Relaxed structures from a DFT study of Mg at the Σ13 (510)[001] symmetric tilt grain boundary in bcc Mo

They can include metastable forms and reference structures, such as a clean host or a free molecule. Learned potentials proposed many of the starting structures, and made any amorphous part.

A slab (MgMo125), relaxed in r2SCAN with the first 18 atoms held:
126
Lattice="4.7262 8.0329 0 -4.7262 8.0329 0 0 0 38.15" pbc="T T F"
Mo -0.001 0.581 16.855
Mo -1.576 8.614 16.855
Mo 1.574 8.614 16.855
Mo -0.001 3.778 17.191
Mo -1.576 11.811 17.191
Mo 1.574 11.811 17.191
Mo -3.152 6.834 18.464
Mo -0.001 6.834 18.464
Mo 3.15 6.834 18.464
Mo -3.152 9.975 18.459
Mo -0.001 9.975 18.459
Mo 3.15 9.975 18.459
Mo -0.001 3.777 19.731
Mo -1.576 11.81 19.731
Mo 1.574 11.81 19.731
Mo -0.001 0.579 20.065
Mo -1.576 8.612 20.065
Mo 1.574 8.612 20.065
Mo -1.576 4.218 6.505
Mo 1.574 4.219 6.505
Mo -0.001 12.252 6.505
Mo -1.576 7.396 7.108
Mo 1.575 7.394 7.108
Mo -0.002 15.429 7.108
Mo -0.001 2.527 7.527
Mo -1.576 10.56 7.527
Mo 1.574 10.56 7.527
Mo -3.152 5.578 8.118
Mo -0.001 5.578 8.118
Mo 3.15 5.578 8.118
Mo -3.152 8.633 8.733
Mo -0.001 8.633 8.733
Mo 3.15 8.633 8.733
Mo -1.577 3.69 9.407
Mo 1.574 3.69 9.407
Mo -0.001 11.723 9.407
Mo -1.577 6.794 10.054
Mo 1.574 6.794 10.054
Mo -0.001 14.827 10.054
Mo -0.001 1.839 10.616
Mo -1.576 9.872 10.616
Mo 1.574 9.872 10.616
Mo -0.001 4.947 11.225
Mo -1.576 12.979 11.225
Mo 1.574 12.98 11.225
Mo -3.152 8.028 11.87
Mo -0.001 8.028 11.87
Mo 3.15 8.028 11.87
Mo -1.576 3.087 12.464
Mo 1.574 3.087 12.464
Mo -0.001 11.12 12.464
Mo -1.576 6.18 13.14
Mo 1.574 6.18 13.14
Mo -0.001 14.213 13.14
Mo -0.001 1.227 13.718
Mo -1.577 9.26 13.719
Mo 1.574 9.26 13.719
Mo -0.001 4.349 14.279
Mo -1.577 12.382 14.279
Mo 1.575 12.382 14.279
Mo -3.152 7.412 15.007
Mo -0.001 7.411 15.007
Mo 3.15 7.412 15.007
Mo -3.152 10.495 15.479
Mo -0.001 10.495 15.479
Mo 3.15 10.495 15.479
Mo -1.576 5.631 16.269
Mo 1.574 5.632 16.269
Mo -0.001 13.665 16.268
Mo -1.576 5.63 20.657
Mo 1.574 5.63 20.657
Mo -0.001 13.665 20.655
Mo -3.152 10.499 21.438
Mo -0.001 10.498 21.437
Mo 3.15 10.499 21.438
Mo -3.152 7.413 21.915
Mo -0.001 7.411 21.907
Mo 3.15 7.413 21.915
Mo -0.001 4.351 22.644
Mo -1.576 12.384 22.639
Mo 1.574 12.384 22.639
Mo -0.001 1.229 23.191
Mo -1.577 9.261 23.202
Mo 1.575 9.261 23.202
Mo -1.576 6.186 23.798
Mo 1.574 6.186 23.798
Mo -0.001 14.219 23.793
Mo -1.576 3.098 24.46
Mo 1.574 3.098 24.46
Mo -0.001 11.133 24.462
Mo -3.151 8.033 25.043
Mo -0.001 8.03 25.029
Mo 3.149 8.033 25.043
Mo -0.001 4.957 25.698
Mo -1.577 12.983 25.679
Mo 1.575 12.983 25.679
Mo -0.001 1.864 26.291
Mo -1.575 9.888 26.303
Mo 1.573 9.888 26.303
Mo -1.569 6.798 26.919
Mo 1.567 6.798 26.919
Mo -0.001 14.839 26.916
Mo -1.577 3.711 27.528
Mo 1.575 3.711 27.528
Mo -0.001 11.738 27.537
Mo -0.001 8.638 28.098
Mo -3.152 8.658 28.116
Mo 3.15 8.658 28.116
Mo -3.148 5.553 28.741
Mo 3.146 5.553 28.741
Mo -0.001 5.556 28.818
Mo -0.001 2.467 29.431
Mo -1.568 10.502 29.418
Mo 1.566 10.502 29.418
Mo -1.586 7.454 30.023
Mo 1.584 7.454 30.023
Mo -0.001 15.468 30.046
Mo -1.644 4.356 30.565
Mo 1.642 4.356 30.565
Mo -0.001 12.428 30.607
Mo -0.001 9.231 31.043
Mo -3.193 9.277 31.048
Mo 3.191 9.277 31.048
Mo -3.128 6.089 31.638
Mo 3.126 6.088 31.638
Mg -0.001 6.208 32.1
